Relaxed structures: Pm-3m YZn(100) on Pm-3m BaNbO3(100)

5 cells of YZn(100) on 4 of BaNbO3(100), with [02-1] along [010]; the film is strained by +2.9% and +2.9% in the plane and −2.6% along its normal. The learned potential PET-MAD placed the film on the substrate, for up to three pairs of terminations. DFT then relaxed up to 6 Å on each side of the interface, with the rest of the substrate held and the rest of the film rigid, and the same atoms of each slab alone.

The interface (12 Ba, 12 Nb, 36 O, 20 Y and 20 Zn atoms), relaxed in r2SCAN+rVV10:
100
Lattice="8.1741 0 0 0 8.1741 0 0 0 38.4" pbc="T T F"
O 2.041 2.039 7.078
O 6.128 2.039 7.078
O 2.041 6.126 7.078
O 6.128 6.126 7.078
Ba 0.006 4.086 7.163
Ba 4.093 4.086 7.163
Ba 0.006 8.173 7.163
Ba 4.093 8.173 7.163
O 0 2.042 9.091
Nb 2.043 2.041 9.092
O 4.087 2.042 9.091
Nb 6.13 2.041 9.092
O 2.045 4.084 9.091
O 6.132 4.084 9.091
O 0 6.129 9.091
Nb 2.043 6.128 9.092
O 4.087 6.129 9.091
Nb 6.13 6.128 9.092
O 2.045 8.171 9.091
O 6.132 8.171 9.091
O 2.043 2.043 11.143
O 6.13 2.043 11.143
O 2.043 6.13 11.143
O 6.13 6.13 11.143
Ba 4.085 4.083 11.177
Ba 8.172 4.083 11.177
Ba 4.085 8.17 11.177
Ba 8.172 8.17 11.177
O 2.043 0.006 13.172
O 0.001 2.033 13.192
Nb 2.052 2.036 13.22
O 4.088 2.034 13.176
Nb 6.119 2.024 13.224
O 2.043 4.092 13.186
O 6.118 4.077 13.194
Nb 2.044 6.142 13.211
O 4.074 6.133 13.162
Nb 6.108 6.134 13.214
O 8.16 6.132 13.187
O 6.118 8.166 13.166
Ba 8.159 4.076 15.149
Ba 8.15 0.001 15.225
O 6.128 1.972 15.212
O 2.095 2.055 15.207
Ba 4.077 4.077 15.226
O 6.05 6.137 15.193
O 2.036 6.19 15.189
Ba 4.071 0.01 15.354
O 1.935 0.135 17.317
Nb 6.327 1.887 17.344
Nb 2.175 2.275 17.328
O 6.255 3.963 17.305
Nb 5.946 5.916 17.291
O 8.022 5.988 17.275
O 3.928 6.059 17.327
Nb 1.798 6.293 17.279
O 4.206 2.118 17.354
O 0.119 2.18 17.379
O 1.897 4.238 17.36
O 6.174 8.029 17.363
Y 8.108 4.138 18.879
Y 1.467 0.534 19.543
Y 4.522 2.387 19.618
Y 3.435 5.62 19.559
Y 6.415 7.612 19.631
Zn 7.252 1.935 20.926
Zn 2.041 3.21 20.967
Zn 5.886 4.861 20.959
Zn 0.745 6.26 20.986
Zn 3.921 8.107 21.285
Y 1.46 0.756 22.877
Y 4.764 2.438 22.885
Y 8.064 4.059 22.868
Y 3.18 5.628 22.88
Y 6.445 7.341 22.885
Zn 7.233 1.593 24.595
Zn 2.329 3.228 24.595
Zn 5.598 4.862 24.595
Zn 0.694 6.497 24.595
Zn 3.963 8.132 24.595
Y 1.511 0.775 26.325
Y 4.781 2.41 26.325
Y 8.051 4.045 26.325
Y 3.146 5.68 26.325
Y 6.416 7.315 26.325
Zn 7.236 1.594 28.027
Zn 2.332 3.229 28.027
Zn 5.601 4.864 28.027
Zn 0.697 6.498 28.027
Zn 3.967 8.133 28.027
Y 1.51 0.77 29.795
Y 4.779 2.405 29.795
Y 8.049 4.04 29.795
Y 3.145 5.675 29.795
Y 6.414 7.31 29.795
Zn 7.234 1.588 31.3
Zn 2.33 3.223 31.3
Zn 5.599 4.858 31.3
Zn 0.695 6.493 31.3
Zn 3.965 8.128 31.3

The strained slab of Pm-3m YZn(100) alone (20 Y and 20 Zn atoms), relaxed in r2SCAN+rVV10:
40
Lattice="8.1741 0 0 0 8.1741 0 0 0 25.6" pbc="T T F"
Y 1.446 0.766 6.929
Y 4.715 2.401 6.929
Y 7.984 4.036 6.929
Y 3.08 5.671 6.929
Y 6.35 7.306 6.928
Zn 7.168 1.584 8.46
Zn 2.263 3.219 8.459
Zn 5.533 4.854 8.46
Zn 0.628 6.488 8.459
Zn 3.898 8.123 8.46
Y 1.445 0.766 10.266
Y 4.715 2.401 10.266
Y 7.984 4.036 10.266
Y 3.079 5.67 10.266
Y 6.349 7.305 10.266
Zn 7.166 1.583 11.99
Zn 2.262 3.218 11.99
Zn 5.531 4.853 11.99
Zn 0.627 6.488 11.99
Zn 3.896 8.123 11.99
Y 1.444 0.766 13.721
Y 4.714 2.401 13.721
Y 7.983 4.036 13.721
Y 3.079 5.671 13.721
Y 6.349 7.305 13.721
Zn 7.169 1.585 15.422
Zn 2.265 3.219 15.422
Zn 5.534 4.854 15.422
Zn 0.63 6.489 15.422
Zn 3.899 8.124 15.422
Y 1.443 0.761 17.191
Y 4.712 2.396 17.191
Y 7.982 4.031 17.191
Y 3.078 5.665 17.191
Y 6.347 7.3 17.191
Zn 7.167 1.579 18.696
Zn 2.263 3.214 18.696
Zn 5.532 4.849 18.696
Zn 0.628 6.484 18.696
Zn 3.897 8.118 18.696

The interface (12 Ba, 12 Nb, 36 O, 20 Y and 20 Zn atoms), relaxed in r2SCAN+rVV10:
100
Lattice="8.1741 0 0 0 8.1741 0 0 0 38.4" pbc="T T F"
O 2.041 2.039 7.347
O 6.128 2.039 7.347
O 2.041 6.126 7.347
O 6.128 6.126 7.347
Ba 0.006 4.086 7.432
Ba 4.093 4.086 7.432
Ba 0.006 8.173 7.432
Ba 4.093 8.173 7.432
O 0 2.042 9.36
Nb 2.043 2.041 9.361
O 4.087 2.042 9.36
Nb 6.13 2.041 9.361
O 2.045 4.084 9.36
O 6.132 4.084 9.36
O 0 6.129 9.36
Nb 2.043 6.128 9.361
O 4.087 6.129 9.36
Nb 6.13 6.128 9.361
O 2.045 8.171 9.36
O 6.132 8.171 9.36
O 2.043 2.043 11.412
O 6.13 2.043 11.412
Ba 4.085 4.083 11.446
Ba 8.172 4.083 11.446
O 2.043 6.13 11.412
O 6.13 6.13 11.412
Ba 4.085 8.17 11.446
Ba 8.172 8.17 11.446
O 2.036 0.003 13.425
O 6.142 0.005 13.442
O 2.05 4.08 13.42
O 4.092 6.135 13.422
O 8.169 6.121 13.424
Nb 2.043 2.04 13.469
O 4.093 2.029 13.45
Nb 6.13 2.039 13.498
O 8.168 2.052 13.451
O 6.117 4.081 13.458
Nb 2.044 6.128 13.47
Nb 6.129 6.131 13.47
O 2.049 6.125 15.409
Ba 4.172 0.022 15.538
Ba 8.149 0.076 15.532
O 2.046 2.05 15.464
O 6.128 2.03 15.544
Ba 4.112 3.999 15.531
Ba 8.098 4.059 15.519
O 6.128 6.163 15.465
O 2.242 0 17.3
O 1.831 4.086 17.319
O 4.09 5.918 17.318
O 0 6.324 17.299
Nb 2.052 6.124 17.465
Nb 2.031 2.045 17.583
Nb 6.139 6.082 17.579
O 6.333 4.132 17.744
O 0.046 1.825 17.803
O 4.025 2.267 17.809
O 5.898 8.121 17.834
Nb 6.124 2.03 17.979
Zn 0.105 6.718 19.32
Zn 2.633 8.074 19.322
Zn 1.41 4.197 19.352
Zn 3.992 5.517 19.353
Y 5.555 7.693 20.31
Y 0.528 1.46 20.409
Y 3.549 2.632 20.387
Zn 6.14 2.107 20.451
Y 6.727 4.69 20.552
Y 2.042 6.159 21.185
Zn 1.227 3.627 22.549
Zn 2.834 0.516 22.561
Zn 4.548 5.365 22.579
Zn 7.679 6.995 22.553
Zn 6.113 2.07 22.761
Y 0.394 1.26 24.183
Y 3.664 2.894 24.183
Y 6.934 4.529 24.183
Y 2.029 6.164 24.183
Y 5.299 7.799 24.183
Zn 2.846 0.442 25.914
Zn 6.116 2.077 25.914
Zn 1.212 3.712 25.914
Zn 4.481 5.347 25.914
Zn 7.751 6.981 25.914
Y 0.396 1.259 27.629
Y 3.666 2.894 27.629
Y 6.935 4.529 27.629
Y 2.031 6.164 27.629
Y 5.3 7.799 27.629
Zn 2.848 0.441 29.43
Zn 6.118 2.076 29.43
Zn 1.213 3.711 29.43
Zn 4.483 5.345 29.43
Zn 7.753 6.98 29.43
Y 0.395 1.253 30.991
Y 3.665 2.888 30.991
Y 6.934 4.523 30.991
Y 2.03 6.158 30.991
Y 5.3 7.793 30.991

The strained slab of Pm-3m YZn(100) alone (20 Y and 20 Zn atoms), relaxed in r2SCAN+rVV10:
40
Lattice="8.1741 0 0 0 8.1741 0 0 0 25.6" pbc="T T F"
Zn 2.854 0.441 6.885
Zn 6.124 2.076 6.885
Zn 1.219 3.711 6.885
Zn 4.489 5.346 6.885
Zn 7.758 6.981 6.885
Y 0.402 1.259 8.435
Y 3.671 2.894 8.435
Y 6.941 4.528 8.435
Y 2.036 6.163 8.435
Y 5.306 7.798 8.435
Zn 2.854 0.442 10.198
Zn 6.124 2.077 10.198
Zn 1.219 3.712 10.198
Zn 4.489 5.347 10.198
Zn 7.759 6.981 10.198
Y 0.402 1.26 11.883
Y 3.671 2.895 11.883
Y 6.941 4.529 11.883
Y 2.036 6.164 11.883
Y 5.306 7.799 11.883
Zn 2.854 0.442 13.614
Zn 6.123 2.077 13.614
Zn 1.219 3.712 13.614
Zn 4.489 5.347 13.614
Zn 7.758 6.982 13.614
Y 0.403 1.26 15.329
Y 3.673 2.894 15.329
Y 6.943 4.529 15.329
Y 2.038 6.164 15.329
Y 5.308 7.799 15.329
Zn 2.855 0.441 17.13
Zn 6.125 2.076 17.13
Zn 1.22 3.711 17.13
Zn 4.49 5.346 17.13
Zn 7.76 6.98 17.13
Y 0.402 1.254 18.691
Y 3.672 2.889 18.691
Y 6.942 4.523 18.691
Y 2.037 6.158 18.691
Y 5.307 7.793 18.691

The interface (12 Ba, 12 Nb, 36 O, 20 Y and 20 Zn atoms), relaxed in r2SCAN+rVV10:
100
Lattice="8.1741 0 0 0 8.1741 0 0 0 38.4" pbc="T T F"
O 0.001 2.045 6.807
O 4.088 2.045 6.807
O 2.042 4.086 6.806
O 6.129 4.086 6.806
O 0.001 6.132 6.807
O 4.088 6.132 6.807
O 2.042 8.173 6.806
O 6.129 8.173 6.806
Nb 2.044 2.044 6.876
Nb 6.131 2.044 6.876
Nb 2.044 6.131 6.876
Nb 6.131 6.131 6.876
O 2.045 2.043 8.812
O 6.132 2.043 8.812
Ba 4.085 4.085 8.769
Ba 8.172 4.085 8.769
O 2.045 6.13 8.812
O 6.132 6.13 8.812
Ba 4.085 8.173 8.769
Ba 8.172 8.173 8.769
O 2.046 0 10.869
O 6.133 0 10.869
O 0.002 2.044 10.87
Nb 2.045 2.043 10.874
O 4.089 2.044 10.87
Nb 6.132 2.043 10.874
O 2.046 4.087 10.869
O 6.133 4.087 10.869
O 0.002 6.131 10.87
Nb 2.045 6.13 10.874
O 4.089 6.131 10.87
Nb 6.132 6.13 10.874
Ba 0.003 0 12.932
O 2.046 2.043 12.922
O 6.132 2.044 12.921
Ba 0.002 4.087 12.932
Ba 4.089 4.087 12.932
O 2.045 6.13 12.937
O 6.133 6.13 12.922
Ba 4.089 8.173 12.932
O 6.132 0 14.933
O 0.002 2.042 14.932
O 4.09 2.044 14.937
O 2.046 4.089 14.949
O 6.134 4.087 14.936
O 4.088 6.13 14.947
O 2.046 8.171 14.949
Nb 2.046 2.043 14.993
Nb 6.133 2.043 14.997
O 0.005 6.13 14.951
Nb 2.046 6.13 15.003
Nb 6.133 6.131 14.993
O 2.042 2.043 16.881
O 6.137 2.042 16.883
O 2.05 6.13 16.924
O 6.13 6.134 16.881
Ba 4.024 0.069 17.113
Ba 0.068 4.016 17.108
Ba 4.159 4.153 17.11
Ba 8.106 8.108 17.112
Zn 2.068 6.13 19.71
Zn 0.728 1.352 20.05
Zn 5.481 7.484 20.049
Zn 3.441 2.721 20.058
Zn 6.853 4.769 20.058
Y 6.17 2.039 21.299
Y 3.006 0.258 21.491
Y 1.155 3.817 21.491
Y 4.385 5.202 21.489
Y 7.942 7.053 21.493
Zn 0.483 1.282 23.166
Zn 3.679 2.795 23.163
Zn 6.923 4.529 23.163
Zn 5.41 7.724 23.166
Zn 2.079 6.126 23.303
Y 2.897 0.404 24.895
Y 6.167 2.039 24.895
Y 1.263 3.674 24.895
Y 4.532 5.309 24.895
Y 7.802 6.943 24.895
Zn 0.445 1.222 26.625
Zn 3.715 2.856 26.625
Zn 6.985 4.491 26.625
Zn 2.08 6.126 26.625
Zn 5.35 7.761 26.625
Y 2.899 0.404 28.341
Y 6.169 2.039 28.341
Y 1.264 3.674 28.341
Y 4.534 5.309 28.341
Y 7.804 6.943 28.341
Zn 0.447 1.22 30.142
Zn 3.716 2.855 30.142
Zn 6.986 4.49 30.142
Zn 2.082 6.125 30.142
Zn 5.351 7.76 30.142
Y 2.898 0.398 31.702
Y 6.168 2.033 31.702
Y 1.264 3.668 31.702
Y 4.533 5.303 31.702
Y 7.803 6.937 31.702
